Relaxed structures from a DFT study of an adatom of Sb on free-standing monolayer 1T-SnSe2

They can include metastable forms and reference structures, such as a clean host or a free molecule. Learned potentials proposed many of the starting structures, and made any amorphous part.

A slab (SbSe72Sn36, charge +2, net moment 1 μB), relaxed in r2SCAN+rVV10:
109
Lattice="22.8928 0 0 -11.4464 19.8258 0 0 0 19" pbc="T T F"
Se 7.724 4.461 7.037
Se 18.987 4.461 7.038
Se 13.356 14.216 7.015
Se 11.467 4.404 7.116
Se 15.245 4.404 7.116
Se 9.546 7.728 7.109
Se 13.356 7.709 7.095
Se 17.165 7.728 7.11
Se 11.435 11 7.099
Se 15.276 11 7.1
Se -5.712 14.332 7.148
Se 9.531 14.332 7.146
Se 5.666 1.082 7.24
Se 9.537 1.095 7.164
Se 13.356 1.09 7.168
Se 17.174 1.095 7.164
Se 21.046 1.081 7.24
Se 0.053 4.369 7.245
Se 3.765 4.369 7.245
Se -1.893 7.712 7.163
Se 1.909 7.686 7.21
Se 5.711 7.712 7.162
Se -3.798 11.024 7.156
Se 0.008 11.019 7.195
Se 3.81 11.019 7.194
Se 7.617 11.023 7.155
Se -1.899 14.326 7.191
Se 1.909 14.322 7.204
Se 5.717 14.326 7.19
Se -3.834 17.641 7.201
Se 0.002 17.622 7.197
Se 3.816 17.622 7.196
Se 7.652 17.642 7.201
Se -7.637 17.694 7.229
Se 11.455 17.694 7.229
Se 1.909 1.107 7.455
Sn 13.356 16.304 8.54
Sn 5.916 3.418 8.562
Sn 20.796 3.418 8.562
Sn 9.598 3.312 8.7
Sn 13.356 3.307 8.726
Sn 17.113 3.312 8.701
Sn 11.46 6.619 8.686
Sn 15.251 6.619 8.687
Sn -3.847 6.66 8.698
Sn 7.665 6.66 8.697
Sn -5.721 9.916 8.712
Sn 9.54 9.916 8.711
Sn 13.356 9.902 8.676
Sn -7.604 13.168 8.679
Sn -3.8 13.212 8.747
Sn 7.618 13.212 8.745
Sn 11.422 13.168 8.678
Sn 7.677 -0.001 8.779
Sn 19.034 -0.001 8.779
Sn -0.017 6.653 8.785
Sn 3.836 6.653 8.784
Sn -1.906 9.932 8.755
Sn 1.909 9.929 8.786
Sn 5.725 9.932 8.753
Sn 0.006 13.222 8.782
Sn 3.813 13.222 8.782
Sn -5.696 16.488 8.768
Sn -1.894 16.518 8.781
Sn 1.909 16.52 8.785
Sn 5.713 16.518 8.78
Sn 9.514 16.488 8.767
Sn 0.016 19.821 8.76
Sn 3.803 19.821 8.76
Sn 1.909 3.387 8.882
Sn -7.56 19.788 8.873
Sn 11.378 19.788 8.873
Se 13.355 12.12 10.244
Se 7.629 2.246 10.282
Se 11.442 2.215 10.319
Se 15.27 2.215 10.319
Se 19.082 2.246 10.282
Se -1.942 5.488 10.283
Se 5.76 5.488 10.282
Se 9.542 5.513 10.262
Se 13.356 5.525 10.279
Se 17.17 5.513 10.263
Se -3.821 8.808 10.311
Se 7.64 8.808 10.31
Se 11.459 8.813 10.27
Se 15.252 8.813 10.271
Se -5.735 12.121 10.301
Se -1.914 12.117 10.346
Se 5.733 12.117 10.345
Se 9.553 12.121 10.3
Se -7.668 15.404 10.262
Se 11.486 15.404 10.262
Se 1.909 5.548 10.405
Se -0.016 8.816 10.363
Se 3.835 8.816 10.362
Se 1.909 12.121 10.367
Se -3.826 15.408 10.353
Se 0.001 15.422 10.366
Se 3.818 15.422 10.366
Se 7.644 15.408 10.351
Se -5.691 18.705 10.394
Se -1.9 18.74 10.361
Se 1.909 18.732 10.354
Se 5.718 18.74 10.361
Se 9.509 18.705 10.394
Se 0.009 2.198 10.594
Se 3.809 2.198 10.594
Se -9.537 18.731 10.585
Sb 1.909 1.096 11.985

A slab (SbSe72Sn36, charge +2, net moment 1 μB), relaxed in r2SCAN+rVV10:
109
Lattice="22.8928 0 0 -11.4464 19.8258 0 0 0 19" pbc="T T F"
Se 20.851 1.181 7.148
Se 5.787 1.127 7.204
Se 17.108 1.127 7.198
Se 2.046 1.181 7.152
Se 3.87 4.447 7.203
Se 7.667 4.427 7.223
Se 11.447 4.409 7.237
Se 15.226 4.428 7.218
Se 19.025 4.449 7.198
Se 9.541 7.71 7.238
Se 13.353 7.71 7.237
Se 11.448 10.974 7.222
Se 9.531 14.253 7.201
Se 13.366 14.253 7.203
Se 11.449 17.466 7.151
Se 9.556 1.099 7.254
Se 13.338 1.099 7.25
Se 0.002 4.341 7.331
Se -1.893 7.704 7.277
Se 1.897 7.703 7.277
Se 5.73 7.726 7.252
Se 17.165 7.728 7.25
Se -3.811 11.018 7.28
Se 0.001 11.014 7.288
Se 3.814 11.017 7.279
Se 7.622 11.002 7.251
Se 15.274 11.003 7.253
Se -5.722 14.335 7.282
Se -1.908 14.321 7.29
Se 1.91 14.32 7.287
Se 5.725 14.334 7.277
Se -3.827 17.616 7.282
Se 0.001 17.62 7.281
Se 3.829 17.616 7.276
Se -7.685 17.656 7.336
Se 7.69 17.656 7.331
Sn 0.001 0.001 8.413
Sn 7.674 0.003 8.838
Sn 11.448 0 8.847
Sn 15.222 0.003 8.832
Sn 3.937 0.088 8.765
Sn 18.958 0.088 8.759
Sn 5.798 3.348 8.792
Sn 9.56 3.312 8.824
Sn 13.335 3.312 8.821
Sn 17.097 3.348 8.785
Sn 2.044 3.365 8.764
Sn 20.85 3.366 8.759
Sn -3.837 6.645 8.831
Sn 3.839 6.644 8.835
Sn 7.648 6.624 8.824
Sn 11.448 6.609 8.824
Sn 15.247 6.624 8.821
Sn -5.721 9.914 8.847
Sn 5.724 9.914 8.846
Sn 9.535 9.893 8.823
Sn 13.36 9.893 8.823
Sn 11.448 13.133 8.79
Sn -7.61 13.181 8.837
Sn 7.614 13.181 8.833
Sn 9.556 16.375 8.762
Sn 13.341 16.375 8.765
Sn 0.001 6.636 8.875
Sn -1.905 9.923 8.863
Sn 1.908 9.923 8.863
Sn -3.805 13.215 8.866
Sn 0.002 13.218 8.872
Sn 3.809 13.215 8.863
Sn -5.698 16.509 8.881
Sn -1.899 16.517 8.866
Sn 1.902 16.517 8.863
Sn 5.701 16.509 8.874
Se 3.845 2.22 10.37
Se 7.635 2.215 10.401
Se 11.449 2.207 10.416
Se 15.262 2.215 10.395
Se 19.051 2.22 10.363
Se -1.919 5.477 10.407
Se 1.92 5.478 10.41
Se 5.735 5.505 10.399
Se 9.54 5.508 10.404
Se 13.356 5.508 10.402
Se 17.161 5.504 10.395
Se -3.814 8.809 10.434
Se 3.817 8.81 10.434
Se 7.635 8.811 10.416
Se 11.448 8.812 10.403
Se 15.261 8.81 10.416
Se -5.724 12.117 10.437
Se -1.908 12.115 10.45
Se 1.912 12.115 10.448
Se 5.727 12.118 10.434
Se 9.548 12.11 10.398
Se 13.347 12.109 10.399
Se -7.662 15.425 10.413
Se 0.002 15.423 10.45
Se 7.665 15.426 10.409
Se 11.448 15.389 10.368
Se -1.907 18.727 10.437
Se 1.912 18.727 10.434
Se -5.742 18.751 10.413
Se 5.745 18.752 10.407
Se 0 2.214 10.468
Se 0.002 8.811 10.452
Se -3.814 15.421 10.457
Se 3.818 15.422 10.452
Se -9.527 18.72 10.47
Se 9.532 18.721 10.466
Sb 0.002 0.001 11.852

A slab (SbSe72Sn36, net moment 1 μB), relaxed in r2SCAN+rVV10:
109
Lattice="22.8928 0 0 -11.4464 19.8258 0 0 0 19" pbc="T T F"
Se 9.54 1.094 7.525
Se 13.364 1.098 7.535
Se 7.623 4.41 7.534
Se 11.458 4.407 7.517
Se 15.269 4.402 7.539
Se 5.721 7.705 7.542
Se 9.54 7.712 7.522
Se 13.36 7.703 7.516
Se 17.18 7.706 7.534
Se -3.813 11.018 7.531
Se 3.807 11.02 7.548
Se 7.636 11.021 7.542
Se 11.44 11.021 7.533
Se 15.271 11.02 7.524
Se -5.719 14.322 7.549
Se -1.901 14.318 7.541
Se -3.814 17.62 7.55
Se -0.001 17.62 7.532
Se 5.717 1.103 7.588
Se 17.181 1.087 7.604
Se 2.016 1.159 7.618
Se 20.874 1.168 7.638
Se 3.819 4.412 7.595
Se 19.098 4.405 7.605
Se -1.893 7.701 7.57
Se 1.902 7.711 7.574
Se 0.012 11.018 7.552
Se 1.911 14.309 7.552
Se 5.721 14.327 7.575
Se 9.535 14.315 7.595
Se 13.351 14.328 7.587
Se 11.454 17.502 7.618
Se -7.654 17.637 7.649
Se 3.832 17.616 7.571
Se -0.013 4.402 7.67
Se 7.627 17.636 7.67
Sn 0.003 0 8.671
Sn 9.551 3.31 9.104
Sn 13.352 3.309 9.109
Sn -3.829 6.648 9.144
Sn 3.837 6.65 9.146
Sn 7.644 6.613 9.112
Sn 11.451 6.608 9.093
Sn 15.258 6.611 9.108
Sn -5.716 9.915 9.104
Sn -1.906 9.926 9.128
Sn 1.912 9.926 9.137
Sn 5.723 9.915 9.122
Sn 9.543 9.902 9.112
Sn 13.357 9.903 9.103
Sn -7.604 13.183 9.125
Sn -3.805 13.212 9.115
Sn 0.002 13.218 9.126
Sn 3.808 13.209 9.137
Sn 7.608 13.18 9.146
Sn 11.448 13.182 9.15
Sn -1.897 16.518 9.115
Sn 1.899 16.516 9.129
Sn -3.771 19.822 9.126
Sn 0.003 19.822 9.105
Sn 3.776 19.82 9.145
Sn 5.756 3.324 9.15
Sn 17.146 3.32 9.163
Sn 0.004 6.653 9.185
Sn -9.482 16.439 9.242
Sn -5.688 16.503 9.16
Sn 5.687 16.498 9.185
Sn -7.53 19.821 9.243
Sn -1.946 3.397 9.267
Sn 1.956 3.399 9.252
Sn 9.482 16.434 9.252
Sn 7.533 19.815 9.266
Se 7.653 2.207 10.703
Se 11.455 2.2 10.682
Se 15.234 2.207 10.716
Se 5.748 5.522 10.713
Se 9.554 5.517 10.679
Se 13.349 5.512 10.678
Se 17.154 5.532 10.716
Se -3.832 8.838 10.707
Se 0.008 8.846 10.736
Se 3.827 8.834 10.718
Se 7.645 8.806 10.693
Se 11.448 8.797 10.678
Se 15.271 8.81 10.68
Se -5.705 12.093 10.694
Se -1.906 12.128 10.704
Se 1.903 12.119 10.715
Se 5.711 12.097 10.719
Se 9.54 12.089 10.713
Se 13.364 12.097 10.703
Se -3.78 15.402 10.714
Se -0.009 15.415 10.704
Se 3.792 15.399 10.736
Se -1.878 18.722 10.695
Se 1.879 18.728 10.709
Se 3.855 2.21 10.777
Se 19.068 2.211 10.796
Se -1.951 5.602 10.778
Se 1.959 5.609 10.776
Se -7.581 15.33 10.756
Se 7.569 15.328 10.776
Se 11.463 15.387 10.777
Se -5.618 18.729 10.756
Se 5.621 18.715 10.778
Se 0.004 2.702 11.046
Se -9.111 18.479 11.012
Se 9.108 18.472 11.049
Sb 22.873 0.009 11.484

A slab (SbSe72Sn36, net moment 1 μB), relaxed in r2SCAN+rVV10:
109
Lattice="22.8928 0 0 -11.4464 19.8258 0 0 0 19" pbc="T T F"
Se 7.699 4.438 7.092
Se 18.998 4.442 7.086
Se 13.351 14.227 7.097
Se 5.689 1.055 7.225
Se 9.545 1.094 7.18
Se 13.353 1.083 7.187
Se 17.172 1.096 7.183
Se 21.011 1.067 7.222
Se 0.047 4.397 7.229
Se 3.758 4.396 7.225
Se 11.457 4.395 7.151
Se 15.247 4.4 7.153
Se -1.903 7.724 7.181
Se 1.901 7.701 7.21
Se 5.722 7.725 7.178
Se 9.54 7.723 7.153
Se 13.355 7.713 7.15
Se 17.159 7.726 7.156
Se -3.805 11.018 7.195
Se -0.003 11.016 7.209
Se 3.816 11.019 7.208
Se 7.618 11.018 7.192
Se 11.44 10.996 7.163
Se 15.267 10.993 7.164
Se -5.714 14.323 7.194
Se -1.905 14.317 7.213
Se 1.91 14.322 7.218
Se 5.715 14.32 7.214
Se 9.537 14.326 7.194
Se -3.833 17.614 7.22
Se 0.007 17.61 7.211
Se 3.811 17.607 7.212
Se 7.649 17.622 7.221
Se 11.429 17.649 7.231
Se -7.612 17.654 7.238
Se 1.923 1.125 7.406
Sn 5.868 3.383 8.625
Sn 20.827 3.388 8.611
Sn 13.352 16.337 8.621
Sn 9.58 3.299 8.731
Sn 17.122 3.301 8.732
Sn 7.649 6.64 8.731
Sn 11.452 6.608 8.732
Sn 15.252 6.609 8.733
Sn 19.054 6.643 8.733
Sn 13.353 9.898 8.74
Sn 11.424 13.173 8.746
Sn 15.283 13.174 8.747
Sn 13.352 3.296 8.752
Sn 1.907 3.391 8.833
Sn -0.019 6.646 8.789
Sn 3.831 6.644 8.785
Sn -5.722 9.91 8.763
Sn -1.908 9.924 8.777
Sn 1.907 9.92 8.791
Sn 5.722 9.924 8.774
Sn 9.534 9.91 8.759
Sn -3.805 13.209 8.785
Sn 0.002 13.217 8.795
Sn 3.813 13.217 8.795
Sn 7.62 13.21 8.784
Sn -5.699 16.486 8.803
Sn -1.901 16.514 8.798
Sn 1.908 16.516 8.796
Sn 5.717 16.516 8.8
Sn 9.517 16.49 8.802
Sn -7.558 19.781 8.839
Sn -3.779 19.818 8.791
Sn 0.01 19.814 8.775
Sn 3.807 19.815 8.777
Sn 7.598 19.819 8.793
Sn 11.378 19.783 8.833
Se 7.658 2.229 10.315
Se 11.439 2.21 10.338
Se 15.267 2.215 10.341
Se 19.057 2.233 10.311
Se -1.937 5.505 10.314
Se 5.755 5.514 10.316
Se 9.535 5.497 10.298
Se 13.354 5.508 10.317
Se 17.164 5.497 10.3
Se -3.817 8.802 10.344
Se 7.63 8.799 10.339
Se 11.454 8.805 10.321
Se 15.25 8.802 10.323
Se 13.349 12.102 10.313
Se -7.642 15.396 10.326
Se 11.459 15.392 10.323
Se 1.903 5.539 10.391
Se -0.02 8.813 10.373
Se 3.833 8.815 10.37
Se -5.731 12.108 10.353
Se -1.912 12.104 10.371
Se 1.909 12.113 10.376
Se 5.72 12.103 10.369
Se 9.55 12.107 10.351
Se -3.825 15.403 10.383
Se 0.005 15.419 10.378
Se 3.811 15.417 10.379
Se 7.643 15.409 10.383
Se -5.686 18.692 10.403
Se -1.897 18.734 10.375
Se 1.904 18.719 10.367
Se 5.72 18.737 10.377
Se 9.493 18.692 10.405
Se 0.008 2.238 10.55
Se 3.821 2.225 10.538
Se -9.52 18.719 10.571
Sb 1.905 1.105 11.914

A slab (SbSe72Sn36, net moment 3 μB), relaxed in r2SCAN+rVV10:
109
Lattice="22.8928 0 0 -11.4464 19.8258 0 0 0 19" pbc="T T F"
Se 18.994 4.455 7.041
Se 15.235 4.4 7.138
Se 7.719 4.454 7.074
Se 13.353 7.712 7.136
Se 17.162 7.739 7.138
Se 13.358 14.22 7.071
Se 9.534 1.09 7.203
Se 13.349 1.093 7.194
Se 17.171 1.088 7.17
Se 21.034 1.081 7.234
Se 0.043 4.377 7.234
Se 11.47 4.399 7.153
Se -1.894 7.719 7.171
Se 1.914 7.706 7.215
Se 5.717 7.713 7.188
Se 9.547 7.734 7.153
Se -3.809 11.025 7.195
Se 0.013 11.02 7.214
Se 3.807 11.016 7.214
Se 7.627 11.017 7.194
Se 11.43 10.996 7.152
Se 15.281 10.999 7.153
Se -5.714 14.331 7.202
Se -1.903 14.333 7.229
Se 1.907 14.32 7.227
Se 5.718 14.327 7.213
Se 9.534 14.324 7.185
Se -3.821 17.627 7.245
Se -0.009 17.613 7.229
Se 3.817 17.611 7.212
Se 7.638 17.622 7.212
Se 5.682 1.087 7.27
Se 3.788 4.372 7.254
Se -7.637 17.669 7.269
Se 11.463 17.665 7.251
Se 1.915 1.099 7.436
Sn 5.906 3.41 8.589
Sn 20.808 3.407 8.552
Sn 13.357 16.313 8.586
Sn 9.592 3.307 8.742
Sn 17.121 3.306 8.711
Sn 11.459 6.614 8.728
Sn 15.255 6.614 8.715
Sn -3.839 6.652 8.711
Sn 7.661 6.652 8.736
Sn 13.356 9.901 8.728
Sn -7.606 13.171 8.742
Sn 11.424 13.172 8.733
Sn 13.357 3.303 8.753
Sn -0.011 6.644 8.785
Sn 3.829 6.644 8.799
Sn -5.72 9.913 8.753
Sn -1.904 9.926 8.775
Sn 1.909 9.924 8.799
Sn 5.723 9.926 8.782
Sn 9.54 9.914 8.758
Sn -3.803 13.213 8.793
Sn 0.004 13.219 8.808
Sn 3.814 13.219 8.801
Sn 7.62 13.213 8.78
Sn -5.699 16.495 8.823
Sn -1.898 16.517 8.822
Sn 1.909 16.519 8.807
Sn 5.716 16.517 8.797
Sn 9.515 16.494 8.795
Sn -3.779 19.82 8.823
Sn 0.012 19.819 8.793
Sn 3.807 19.818 8.774
Sn 7.596 19.819 8.784
Sn 1.905 3.378 8.88
Sn -7.567 19.792 8.905
Sn 11.384 19.79 8.88
Se 15.269 2.218 10.335
Se 7.614 2.253 10.32
Se 19.097 2.25 10.282
Se -1.938 5.467 10.282
Se 5.753 5.474 10.31
Se 9.545 5.512 10.306
Se 13.361 5.51 10.31
Se 17.172 5.507 10.28
Se -3.824 8.8 10.335
Se 7.644 8.807 10.349
Se 11.451 8.81 10.317
Se 15.263 8.806 10.31
Se 9.55 12.11 10.347
Se 13.353 12.11 10.304
Se -7.683 15.411 10.319
Se 11.492 15.414 10.307
Se 11.454 2.219 10.353
Se 1.904 5.565 10.416
Se -0.009 8.812 10.372
Se 3.825 8.816 10.38
Se -5.733 12.104 10.353
Se -1.909 12.109 10.378
Se 1.911 12.109 10.385
Se 5.729 12.114 10.374
Se -3.815 15.408 10.4
Se 0.002 15.421 10.396
Se 3.824 15.423 10.384
Se 7.634 15.412 10.377
Se -5.676 18.698 10.447
Se -1.895 18.732 10.4
Se 1.915 18.731 10.377
Se 5.72 18.734 10.371
Se 9.488 18.7 10.414
Se -0.024 2.217 10.607
Se 3.823 2.218 10.633
Se -9.547 18.712 10.632
Sb 1.892 1.11 11.959

A slab (SbSe72Sn36, net moment 1 μB), relaxed in r2SCAN+rVV10:
109
Lattice="22.8928 0 0 -11.4464 19.8258 0 0 0 19" pbc="T T F"
Se 2.121 1.228 7.225
Se 20.789 1.209 7.179
Se 11.44 17.383 7.203
Se 5.788 1.11 7.347
Se 17.103 1.122 7.33
Se 3.857 4.451 7.347
Se 19.025 4.456 7.328
Se 9.524 14.255 7.34
Se 13.378 14.251 7.338
Se 9.56 1.099 7.394
Se 13.336 1.095 7.388
Se 0.024 4.377 7.414
Se 7.669 4.421 7.369
Se 11.442 4.407 7.383
Se 15.234 4.425 7.358
Se -1.898 7.72 7.396
Se 1.899 7.712 7.403
Se 5.732 7.728 7.394
Se 9.541 7.706 7.385
Se 13.352 7.711 7.381
Se 17.164 7.727 7.384
Se -3.804 11.016 7.41
Se -0.001 11.018 7.419
Se 3.821 11.015 7.415
Se 7.618 10.999 7.393
Se 11.455 10.976 7.364
Se 15.273 10.998 7.388
Se -5.708 14.324 7.4
Se -1.9 14.312 7.42
Se 1.907 14.319 7.42
Se 5.717 14.321 7.401
Se -7.64 17.639 7.425
Se -3.816 17.609 7.404
Se 0.007 17.618 7.414
Se 3.811 17.612 7.398
Se 7.67 17.629 7.405
Sn 11.43 19.823 8.403
Sn 3.897 0.065 8.892
Sn 19.003 0.072 8.868
Sn 2.006 3.338 8.891
Sn 5.775 3.331 8.932
Sn 17.118 3.335 8.917
Sn 20.883 3.335 8.868
Sn 11.45 13.157 8.926
Sn 9.562 16.419 8.879
Sn 13.336 16.416 8.882
Sn 7.66 -0.001 8.967
Sn 11.45 -0.001 8.984
Sn 15.24 0.002 8.959
Sn 9.553 3.306 8.967
Sn 13.342 3.307 8.963
Sn -3.829 6.63 8.956
Sn -0.004 6.619 8.984
Sn 3.83 6.628 8.967
Sn 7.641 6.616 8.968
Sn 11.448 6.608 8.967
Sn 15.254 6.619 8.96
Sn -5.721 9.911 8.98
Sn -1.905 9.914 8.989
Sn 1.908 9.915 8.992
Sn 5.726 9.912 8.984
Sn 9.537 9.9 8.966
Sn 13.361 9.899 8.963
Sn -7.615 13.191 8.962
Sn -3.808 13.213 8.991
Sn 0.004 13.216 9.001
Sn 3.817 13.219 8.991
Sn 7.623 13.196 8.964
Sn -5.706 16.509 8.987
Sn -1.9 16.517 8.994
Sn 1.912 16.519 8.991
Sn 5.721 16.521 8.984
Se 3.828 2.217 10.501
Se 7.639 2.213 10.538
Se 15.265 2.219 10.527
Se 19.032 2.222 10.482
Se -1.925 5.488 10.524
Se 1.916 5.474 10.532
Se 5.737 5.502 10.538
Se 9.542 5.505 10.543
Se 13.353 5.511 10.54
Se 17.158 5.501 10.525
Se 11.453 8.808 10.542
Se 9.554 12.108 10.534
Se 13.348 12.104 10.532
Se -7.644 15.417 10.528
Se 7.675 15.425 10.53
Se 11.433 15.388 10.493
Se -5.736 18.736 10.532
Se 5.741 18.759 10.526
Se 11.441 2.206 10.554
Se -0.007 2.333 10.648
Se -3.812 8.803 10.558
Se -0.004 8.804 10.572
Se 3.822 8.803 10.565
Se 7.63 8.809 10.556
Se 15.254 8.809 10.551
Se -5.728 12.118 10.562
Se -1.906 12.109 10.575
Se 1.914 12.116 10.576
Se 5.733 12.115 10.563
Se -3.82 15.419 10.575
Se 0.01 15.422 10.577
Se 3.822 15.425 10.572
Se -1.911 18.731 10.566
Se 1.916 18.727 10.561
Se 9.447 18.678 10.62
Se -9.399 18.641 10.677
Sb 0.046 0.001 11.821

A slab (SbSe72Sn36, net moment 1 μB), relaxed in r2SCAN+rVV10:
109
Lattice="22.8928 0 0 -11.4464 19.8258 0 0 0 19" pbc="T T F"
Se 9.537 1.1 7.527
Se 13.36 1.105 7.54
Se 7.624 4.414 7.532
Se 11.455 4.414 7.53
Se 1.898 7.714 7.549
Se 5.723 7.709 7.529
Se 9.541 7.716 7.532
Se 13.354 7.707 7.537
Se 17.168 7.71 7.541
Se -3.825 11.021 7.528
Se 0.004 11.023 7.532
Se 3.807 11.025 7.528
Se 7.639 11.024 7.541
Se 15.262 11.021 7.54
Se -1.91 14.322 7.531
Se 1.907 14.315 7.536
Se -3.819 17.623 7.546
Se -0.006 17.627 7.526
Se 5.715 1.105 7.579
Se 17.174 1.092 7.604
Se 2.012 1.16 7.603
Se 20.868 1.168 7.629
Se -0.02 4.404 7.649
Se 3.818 4.414 7.577
Se 15.26 4.409 7.55
Se 19.087 4.408 7.599
Se -1.904 7.705 7.555
Se 11.438 11.023 7.55
Se -5.728 14.322 7.553
Se 5.721 14.33 7.565
Se 9.535 14.316 7.6
Se 13.346 14.325 7.597
Se 11.447 17.5 7.616
Se -7.659 17.636 7.645
Se 3.827 17.623 7.565
Se 7.625 17.639 7.666
Sn 0 0.002 8.661
Sn 7.672 -0.001 9.122
Sn 11.445 -0.001 9.106
Sn 5.752 3.327 9.139
Sn 9.546 3.313 9.109
Sn 13.347 3.312 9.121
Sn 7.639 6.617 9.111
Sn 11.446 6.611 9.112
Sn 15.253 6.614 9.125
Sn -3.833 6.65 9.139
Sn 3.833 6.653 9.124
Sn -5.721 9.917 9.113
Sn -1.91 9.929 9.113
Sn 1.908 9.929 9.111
Sn 5.719 9.918 9.11
Sn 9.538 9.905 9.124
Sn 13.352 9.906 9.125
Sn -7.608 13.186 9.138
Sn -3.809 13.215 9.112
Sn -0.002 13.221 9.108
Sn 3.803 13.212 9.12
Sn 7.603 13.184 9.146
Sn -1.901 16.52 9.109
Sn 1.894 16.519 9.118
Sn 3.772 19.823 9.145
Sn 17.141 3.322 9.165
Sn 1.952 3.403 9.23
Sn 0 6.657 9.161
Sn 11.443 13.185 9.164
Sn -9.486 16.442 9.244
Sn -5.692 16.506 9.159
Sn 5.683 16.5 9.177
Sn -7.534 19.823 9.231
Sn -1.95 3.4 9.252
Sn 9.477 16.438 9.252
Sn 7.528 19.817 9.261
Se 7.643 2.209 10.7
Se 11.448 2.199 10.689
Se 15.232 2.207 10.722
Se 5.737 5.525 10.701
Se 9.543 5.518 10.688
Se 13.345 5.512 10.695
Se 17.156 5.534 10.721
Se -3.829 8.84 10.704
Se 0.007 8.847 10.713
Se 3.818 8.836 10.697
Se 7.633 8.808 10.692
Se 11.439 8.8 10.697
Se 15.271 8.812 10.697
Se -5.704 12.097 10.701
Se -1.905 12.129 10.692
Se 1.899 12.12 10.694
Se 5.701 12.099 10.708
Se 9.53 12.094 10.722
Se 13.359 12.103 10.72
Se -3.782 15.405 10.71
Se -0.012 15.415 10.692
Se 3.786 15.399 10.724
Se -1.883 18.723 10.693
Se 1.874 18.727 10.705
Se 3.848 2.215 10.762
Se 19.069 2.213 10.79
Se -1.949 5.605 10.763
Se 1.953 5.613 10.753
Se -7.585 15.337 10.762
Se 7.561 15.332 10.774
Se 11.457 15.394 10.782
Se -5.625 18.735 10.752
Se 5.617 18.716 10.774
Se 0.003 2.709 11.031
Se -9.114 18.486 11.008
Se 9.104 18.477 11.046
Sb 22.871 0.018 11.474

A slab (SbSe72Sn36, charge +1), relaxed in r2SCAN+rVV10:
109
Lattice="22.8928 0 0 -11.4464 19.8258 0 0 0 19" pbc="T T F"
Se 9.534 1.105 7.534
Se 13.355 1.105 7.528
Se 7.627 4.404 7.543
Se 11.444 4.405 7.524
Se 15.263 4.406 7.534
Se -1.897 7.706 7.549
Se 5.724 7.706 7.534
Se 9.537 7.711 7.526
Se 13.354 7.712 7.524
Se 17.168 7.708 7.528
Se -3.815 11.016 7.522
Se 0.001 11.011 7.526
Se 3.816 11.014 7.522
Se 7.635 11.015 7.532
Se 11.446 11.019 7.54
Se 15.258 11.017 7.532
Se -1.911 14.321 7.528
Se 1.911 14.32 7.525
Se 5.724 14.329 7.55
Se -0.001 17.623 7.522
Se 3.825 17.617 7.547
Se 5.713 1.103 7.599
Se 17.18 1.103 7.586
Se 2.023 1.167 7.623
Se 20.875 1.166 7.616
Se 3.812 4.396 7.597
Se 19.082 4.398 7.587
Se 1.9 7.705 7.553
Se -5.722 14.331 7.555
Se 9.545 14.328 7.593
Se 13.349 14.328 7.595
Se 11.448 17.494 7.621
Se -3.825 17.618 7.556
Se 0.002 4.39 7.659
Se -7.643 17.632 7.664
Se 7.646 17.631 7.656
Sn 0.001 0 8.662
Sn 9.548 3.311 9.115
Sn 13.345 3.311 9.109
Sn 17.136 3.325 9.146
Sn -3.834 6.65 9.128
Sn 3.834 6.649 9.136
Sn 7.641 6.614 9.115
Sn 11.446 6.609 9.104
Sn 15.252 6.614 9.109
Sn -5.72 9.915 9.102
Sn -1.909 9.926 9.107
Sn 1.91 9.926 9.108
Sn 5.72 9.915 9.104
Sn 9.539 9.902 9.113
Sn 13.353 9.903 9.112
Sn -7.605 13.181 9.135
Sn -3.805 13.21 9.11
Sn 0 13.218 9.1
Sn 3.806 13.21 9.106
Sn 7.606 13.182 9.132
Sn -1.896 16.517 9.11
Sn 1.897 16.517 9.105
Sn -3.771 19.822 9.138
Sn 0 19.823 9.103
Sn 3.771 19.823 9.127
Sn 5.757 3.324 9.159
Sn -1.953 3.398 9.242
Sn 1.952 3.397 9.25
Sn 0 6.655 9.162
Sn 11.447 13.179 9.154
Sn -9.48 16.437 9.25
Sn 9.482 16.437 9.245
Sn -5.683 16.499 9.168
Sn 5.683 16.499 9.159
Sn 7.528 19.82 9.24
Sn -7.528 19.818 9.253
Se 7.654 2.212 10.715
Se 11.448 2.2 10.685
Se 15.241 2.211 10.704
Se 5.741 5.524 10.714
Se 9.546 5.512 10.688
Se 13.349 5.511 10.683
Se 17.152 5.522 10.705
Se -3.825 8.842 10.694
Se 0 8.849 10.709
Se 3.824 8.844 10.697
Se 7.628 8.814 10.687
Se 11.447 8.805 10.686
Se 15.265 8.813 10.684
Se -5.7 12.091 10.697
Se -1.903 12.118 10.686
Se 1.904 12.119 10.685
Se 5.701 12.094 10.695
Se 9.534 12.094 10.711
Se 13.358 12.093 10.712
Se -3.782 15.401 10.713
Se 0.002 15.416 10.685
Se 3.785 15.403 10.707
Se -1.874 18.717 10.698
Se 1.879 18.718 10.693
Se 3.834 2.215 10.78
Se 19.057 2.215 10.769
Se -1.951 5.599 10.757
Se 1.948 5.6 10.762
Se -7.572 15.337 10.764
Se 7.572 15.341 10.758
Se 11.445 15.398 10.776
Se -5.622 18.715 10.766
Se 5.623 18.716 10.755
Se -0.005 2.706 11.026
Se -9.103 18.471 11.03
Se 9.103 18.477 11.024
Sb -0.001 0.001 11.478
